Relaxed structures: amorphous In58Ga28W14 oxide

A learned potential made each cell by melting and quenching, and DFT then relaxed it at 0 K.

A cell of the glass, with its volume free (Ga10In22O63W5), relaxed in r2SCAN+rVV10:
100
Lattice="10.8667 0 0 0 10.8667 0 0 0 10.8667" pbc="T T T"
Ga 0.049 2.299 0.149
O 7.478 5.063 0.11
O 5.672 9.636 0.075
O 3.846 1.563 0.2
Ga 5.272 2.841 0.434
O 5.328 6.959 0.449
Ga 1 5.599 0.547
O 10.199 0.444 0.626
O 2.426 6.746 0.6
O 8.337 7.46 0.736
W 8.896 5.509 1.013
O 9.593 3.76 1.136
O 5.97 1.299 1.5
In 1.413 8.351 1.548
O 2.363 10.235 1.549
In 4.385 10.753 1.468
In 4.119 5.731 1.571
In 6.516 8.282 1.627
O 7.832 10.323 1.664
O 0.706 2.173 1.999
O 10.862 6.234 1.959
O 5.177 3.861 2.086
Ga 9.595 10.336 2.141
Ga 1.72 0.762 2.562
O 2.604 4.775 2.712
O 8.364 5.758 2.824
O 0 9.241 2.782
O 5.237 9.415 2.857
In 7.153 1.002 3.123
In 9.794 2.922 3.052
O 5.437 6.537 3.171
O 3.456 1.161 3.341
O 7.755 2.987 3.367
O 7.985 8.303 3.384
O 9.377 0.818 3.482
O 2.26 7.672 3.516
In 3.696 3.246 3.552
In 6.498 4.624 3.676
In 1.101 5.817 3.692
In 4.353 8.109 4.146
O 1.18 0.353 4.329
O 10.724 4.23 4.272
W 8.605 7.041 4.437
O 10.384 7.073 4.644
In 1.128 8.933 4.759
O 6.818 0.441 5.015
O 5.099 3.791 4.999
O 3.24 9.8 5.033
Ga 10.288 0.509 5.064
O 2.528 2.594 5.235
O 7.658 5.57 5.208
W 3 0.71 5.477
O 10.27 9.65 5.592
O 1.747 5.563 5.759
In 0.835 3.553 5.906
O 4.181 6.937 5.857
O 8.121 7.809 6.057
O 4.613 1.079 6.193
O 10.309 1.938 6.157
O 1.793 8.109 6.718
W 6.611 0.303 6.819
O 5.789 9.538 6.791
O 1.934 0.597 6.882
In 5.017 3.29 7.015
W 2.841 6.5 6.96
O 8.348 10.84 7.169
O 6.875 2.214 7.325
In 7.52 6.084 7.308
In 9.381 9.068 7.335
O 3.47 4.893 7.65
O 0.799 3.618 7.941
O 8.746 4.499 7.999
In 0.082 1.435 8.074
O 6.091 4.794 8.067
O 3.704 2.316 8.374
O 9.314 7.245 8.369
O 0.059 10.124 8.398
In 10.53 5.349 8.53
O 3.822 7.411 8.508
O 1.453 6.377 8.56
O 6.039 0.199 8.721
Ga 7.89 3.013 8.785
O 6.673 7.481 8.834
In 1.739 8.56 8.872
In 5.136 9.133 8.873
O 3.213 10.003 9.193
In 2.563 3.782 9.253
Ga 3.131 0.935 9.475
O 9.511 2.15 9.464
In 5.199 5.974 9.519
O 8.519 9.675 9.724
O 1.323 1.46 9.771
Ga 8.224 7.839 9.815
O 6.819 2.488 10.227
Ga 10.302 10.084 10.156
O 4.219 4.377 10.533
O 10.13 5.873 10.501
In 7.1 0.358 10.6
O 0.483 8.627 10.558
O 1.097 3.95 10.682

A cell of the glass, with its volume free (Ga11In21O63W5), relaxed in r2SCAN+rVV10:
100
Lattice="10.9836 0 0 0 10.9836 0 0 0 10.9836" pbc="T T T"
O 4.422 8.319 0.045
Ga 3.49 4.404 0.513
In 9.136 1.885 0.561
O 0.447 1.614 0.738
O 7.206 8.767 0.681
O 4.896 0.3 0.913
O 3.404 2.547 0.931
O 9.435 7.185 1.298
Ga 6.356 4.17 1.394
O 4 5.969 1.42
Ga 1.206 0.088 1.46
In 5.605 7.295 1.465
O 1.825 4.542 1.622
O 7.924 3.288 1.678
O 2.075 8.292 1.75
O 8.567 0.331 1.784
In 6.652 10.535 1.783
In 1.015 2.895 2.511
O 10.982 10.231 2.521
O 6.678 5.727 2.56
In 4.223 1.637 2.706
O 5.264 3.487 2.724
O 2.111 1 2.843
O 5.854 8.824 2.936
O 10.072 2.181 2.985
In 2.602 5.974 2.98
In 8.49 6.625 3.176
Ga 9.715 0.352 3.371
O 5.868 0.656 3.363
Ga 8.676 3.29 3.39
In 0.459 8.429 3.401
O 9.385 8.324 3.825
O 9.353 4.922 3.875
O 3.94 7.417 3.873
O 0.896 6.534 3.996
In 5.912 4.589 4.348
O 3.637 10.156 4.302
O 1.337 3.763 4.374
O 3.836 4.913 4.514
O 8.4 10.761 4.513
W 4.769 8.85 4.575
O 7.42 2.835 4.701
O 3.508 2.116 4.76
O 7.172 7.246 4.885
In 1.959 0.513 5.028
Ga 8.05 8.967 5.024
O 10.818 0.664 5.141
In 6.717 0.803 5.177
O 1.044 9.33 5.22
In 10.86 5.26 5.406
O 6.268 9.625 5.456
W 2.871 3.756 5.587
O 9.996 3.4 6.157
Ga 10.485 10.171 6.169
O 6.63 4.88 6.259
O 4.191 8.327 6.366
O 1.782 4.988 6.474
Ga 7.556 6.487 6.53
O 1.82 2.302 6.613
O 9.058 9.082 6.59
In 8.025 3.344 6.72
O 9.393 6.235 6.668
O 5.687 1.207 6.906
In 2.167 8.725 6.922
O 4.042 3.659 6.993
O 2.678 10.855 6.965
O 8.087 1.231 7.299
Ga 0.188 2.71 7.355
In 3.777 1.61 7.557
O 1.042 7.145 7.613
O 0.264 9.686 7.815
In 10.068 7.801 8.028
O 6.819 7.128 8.091
In 5.011 8.249 8.359
O 0.186 4.273 8.514
In 2.19 5.679 8.511
W 6.836 0.732 8.583
O 6.268 10.024 8.635
O 7.829 4.104 8.681
O 4.256 6.299 8.701
O 0.126 1.533 8.782
In 1.487 10.899 8.911
O 2.988 9.051 9.043
In 6.07 5.308 9.137
O 5.45 1.774 9.263
Ga 9.507 4.612 9.366
O 2.855 1.388 9.455
O 9.391 6.421 9.587
O 9.23 8.861 9.807
O 2.614 4.196 9.868
O 7.879 0.976 10.024
In 1.004 2.947 10.159
O 1.808 6.971 10.35
Ga 4.256 1.475 10.679
O 10.011 3.595 10.807
O 5.384 4.17 10.827
O 6.994 6.401 10.803
W 8.455 7.639 10.856
O 1.675 10.111 10.937
W 2.617 8.393 10.971

A cell of the glass, with its volume free (Ga10In22O63W5), relaxed in r2SCAN+rVV10:
100
Lattice="10.9383 0 0 0 10.9383 0 0 0 10.9383" pbc="T T T"
In 0.277 0.391 0.007
Ga 5.645 10.095 0.015
In 8.279 8.741 0.079
O 2.278 6.872 0.296
In 0.381 7.809 0.348
O 4.032 9.188 0.291
O 4.369 2.824 0.908
O 2.098 0.947 0.954
O 7.492 2.253 1.012
In 8.024 5.924 0.993
In 4.507 7.253 1.01
Ga 2.188 5.132 1.113
O 9.597 4.433 1.198
O 9.531 7.343 1.31
O 9.709 0.65 1.442
In 2.713 9.969 1.598
W 7.915 0.623 1.664
O 6.527 7.323 1.673
O 0.748 9.343 1.722
O 5.862 10.923 1.789
O 6.336 4.661 2.085
O 8.334 9.497 2.202
O 0.813 5.486 2.303
O 3.549 5.549 2.32
In 4.692 1.563 2.503
O 3.531 8.28 2.79
W 10.312 4.351 2.917
O 0.264 2.878 3.233
O 3.106 2.696 3.348
In 10.184 9.438 3.257
O 7.863 0.803 3.439
O 8.544 3.725 3.408
In 7.154 8.209 3.429
O 3.391 10.895 3.492
O 5.945 2.589 3.764
Ga 3.626 4.368 3.801
W 6.821 4.423 3.79
In 1.66 1.322 3.869
In 2.143 7.084 3.86
O 7.424 6.108 4.103
O 10.87 0.189 4.159
Ga 4.22 9.357 4.247
O 10.16 5.437 4.348
O 0.349 7.936 4.373
O 5.145 4.866 4.738
O 6.003 9.445 4.665
O 2.265 5.243 4.785
O 8.729 8.447 4.843
In 7.064 1.509 5.193
Ga 9.9 7.047 5.264
O 3.441 8.132 5.402
O 7.298 3.589 5.645
O 1.504 1.288 5.926
O 8.381 0.241 6.101
In 10.352 0.952 6.081
O 3.433 3.205 6.376
Ga 2.491 4.786 6.529
In 7.526 9.301 6.516
O 5.677 1.773 6.772
O 10.159 2.889 6.824
In 5.348 3.995 6.904
O 9.567 6.201 6.851
Ga 4.38 7.531 6.855
Ga 2.864 1.58 7.094
In 8.648 4.296 7.05
O 6.185 7.782 7.113
O 3.96 5.735 7.285
O 1.271 9.23 7.278
O 3.827 0.089 7.609
O 9.367 8.736 7.624
O 6.834 5.046 7.842
O 1.389 5.049 7.929
O 10.479 0.225 8.103
O 6.6 10.508 8.07
W 10.827 9.449 8.424
Ga 2.819 9.716 8.415
W 5.943 1.151 8.525
O 3.538 8.032 8.458
In 0.407 3.26 8.581
O 1.973 1.907 8.693
Ga 9.854 6.397 8.685
O 4.809 2.937 8.934
O 7.405 2.052 9.015
O 9.694 4.546 9.002
In 6.474 6.767 8.985
In 2.716 6.155 9.23
O 0.381 7.388 9.202
O 8.456 6.997 9.744
O 1.517 9.951 9.729
O 4.915 0.633 10.02
O 10.539 2.19 10.201
O 4.764 5.963 10.224
O 6.326 8.486 10.221
O 10.121 9.52 10.28
In 3.098 2.165 10.378
In 8.757 3.139 10.453
O 2.235 4.213 10.491
O 7.351 4.687 10.465
In 5.499 3.998 10.685
O 7.526 10.704 10.896

A cell of the glass, with its volume free (Ga11In21O63W5), relaxed in r2SCAN+rVV10:
100
Lattice="10.8802 0 0 0 10.8802 0 0 0 10.8802" pbc="T T T"
O 5.915 6.781 0.246
In 10.438 1.833 0.487
In 1.408 9.491 0.639
Ga 9.665 5.454 0.678
O 2.32 7.58 0.669
In 6.63 4.849 0.815
O 4.468 1.521 1.016
O 5.81 9.414 0.981
In 3.103 3.152 1.101
O 8.223 9.03 1.347
O 9.461 0.233 1.444
Ga 6.867 7.802 1.562
O 1.185 2.521 1.666
O 8.227 6.165 1.703
O 3.967 4.96 1.82
In 4.212 10.475 1.834
O 10.82 8.796 1.937
O 0.077 5.163 2.042
O 9.422 2.996 2.071
O 2.166 10.449 2.325
In 3.256 6.793 2.365
W 9.481 9.757 2.739
O 6.509 4.085 2.829
Ga 0.241 3.395 2.981
O 6.228 7.067 3.128
O 3.7 2.797 3.165
O 3.909 8.603 3.155
Ga 4.77 4.325 3.519
In 8.129 2.519 3.592
Ga 0.397 6.158 3.568
O 1.646 7.42 3.595
O 8.733 8.375 3.706
Ga 1.801 9.295 3.705
O 4.589 0.265 3.791
In 7.806 5.806 3.773
O 8.605 0.22 3.965
O 0.057 10.1 4.076
O 1.225 4.625 4.392
O 4.099 5.86 4.438
W 3.746 1.591 4.602
O 10.396 2.563 4.563
O 1.998 1.378 4.701
O 9.818 6.07 4.668
In 5.097 7.784 4.683
O 6.738 1.595 4.855
O 8.081 4.118 5.055
O 4.441 3.361 5.328
O 2.384 9.56 5.466
In 0.213 0.721 5.557
O 7.266 6.587 5.746
In 9.179 7.826 5.728
W 7.798 0.443 5.861
In 10.22 4.244 5.858
In 2.775 5.047 5.913
O 8.003 9.528 6.079
O 0.292 8.03 6.171
O 4.148 1.025 6.325
O 5.346 8.663 6.447
O 9.234 1.265 6.561
O 2.725 7.102 6.67
Ga 7.411 4.913 6.823
W 1.809 8.62 6.938
O 1.045 4.606 7.217
O 6.673 0.569 7.252
In 4.988 2.651 7.325
O 0.421 10.396 7.279
O 9.108 4.52 7.568
In 4.945 10.316 7.601
O 6.839 3.295 7.667
In 6.801 7.773 7.678
O 3.521 4.121 7.752
O 8.848 7.386 7.79
O 1.501 2.003 7.922
O 6.194 5.838 8.042
O 2.948 9.774 8.02
W 1.501 3.633 8.786
O 0.969 8.093 8.781
Ga 10.411 10.834 8.816
O 4.621 1.196 8.889
In 8.439 3.08 9.007
Ga 9.99 7.785 9.135
O 6.198 9.254 9.089
In 4.536 5.32 9.192
O 3.606 7.134 9.217
In 2.596 0.607 9.282
O 9.539 1.418 9.47
O 9.328 9.495 9.541
O 0.009 3.597 9.752
O 2.282 5.02 9.904
Ga 1.794 6.807 9.946
O 2.598 2.601 10.038
O 0.767 0.162 10.276
O 7.175 1.414 10.427
Ga 5.444 1.892 10.421
O 5.302 3.789 10.431
O 10.598 6.588 10.407
In 4.662 8.431 10.36
O 8.4 4.376 10.647
In 7.653 10.302 10.625
O 3.339 10.043 10.712

A cell of the glass, with its volume free (Ga11In21O63W5), relaxed in r2SCAN+rVV10:
100
Lattice="10.9628 0 0 0 10.9628 0 0 0 10.9628" pbc="T T T"
In 9.587 8.626 0.037
O 7.549 8.768 0.05
O 4.457 0.084 0.234
W 3.392 1.602 0.274
O 2.042 3.254 0.459
O 6.907 3.779 0.487
O 3.405 8.076 0.765
O 4.3 5.128 0.895
In 0.245 0.752 1.124
O 1.473 5.911 1.463
W 4.748 6.971 1.506
O 6.703 0.172 1.623
In 10.449 5.542 1.635
In 1.407 8.047 1.577
Ga 2.653 4.561 1.681
O 10.073 7.599 1.891
O 1.515 10.244 1.891
O 9.427 10.873 1.863
O 3.409 1.683 2.079
Ga 7.056 4.525 2.145
O 6.486 6.383 2.136
O 8.884 4.424 2.33
O 5.396 8.545 2.424
In 4.821 10.681 2.386
O 0.352 2.223 2.666
O 3.71 6.466 2.839
W 8.092 0.175 3.002
O 7.835 9.177 3.002
O 8.065 2.029 3.063
O 5.81 3.879 3.295
O 2.615 4.054 3.511
O 1.251 8.196 3.695
In 9.779 3.162 3.814
W 6.826 7.876 3.809
Ga 1.761 9.948 3.751
O 10.814 5.506 3.888
O 3.551 10.377 3.944
O 6.02 0.547 4.002
In 10.205 7.56 4.037
In 1.956 2.007 4.075
O 8.189 6.789 4.193
In 4.423 5.077 4.426
O 8.856 0.027 4.627
In 6.629 2.558 4.706
O 0.906 0.231 4.766
Ga 1.302 4.937 4.847
O 5.389 6.934 4.754
O 6.635 8.959 5.225
Ga 4.671 0.25 5.327
O 0.51 3.214 5.258
O 3.597 1.844 5.391
O 2.769 5.802 5.539
O 8.555 2.949 5.605
O 10.079 8.532 5.844
O 5.636 4.178 5.904
In 10.37 10.588 6.113
Ga 5.247 8.041 6.329
O 5.953 1.38 6.471
O 4.426 9.767 6.489
O 9.029 5.422 6.842
O 0.723 5.347 6.871
In 10.27 3.691 6.976
In 4.44 2.824 7.163
In 7.037 5.13 7.249
O 3.837 7.213 7.345
In 10.111 7.069 7.368
O 6.503 7.155 7.356
O 9.293 0.576 7.597
W 2.432 6.051 7.552
In 7.527 1.766 7.701
O 3.166 4.367 7.742
O 1.165 7.59 7.735
O 0.972 10.778 7.655
O 3.626 1.096 8.245
Ga 4.285 10.29 8.257
Ga 1.783 1.252 8.407
O 6.084 3.485 8.39
O 0.863 2.837 8.479
O 9.004 3.057 8.481
O 9.218 8.056 8.934
O 5.874 9.672 8.931
In 0.963 9.249 9.046
In 7.105 7.729 9.243
O 3.071 9.295 9.219
Ga 9.563 0.92 9.429
O 7.373 5.573 9.425
O 2.636 6.167 9.421
O 7.718 1.115 9.734
Ga 3.592 7.674 9.845
In 5.507 4.628 10.127
Ga 0.598 3.415 10.248
In 8.556 3.953 10.263
O 10.455 10.479 10.273
O 1.896 0.935 10.356
O 4.423 2.746 10.411
O 5.244 6.958 10.427
O 10.419 4.845 10.581
In 6.626 10.599 10.609
O 10.249 2.136 10.748
O 0.617 8.056 10.651
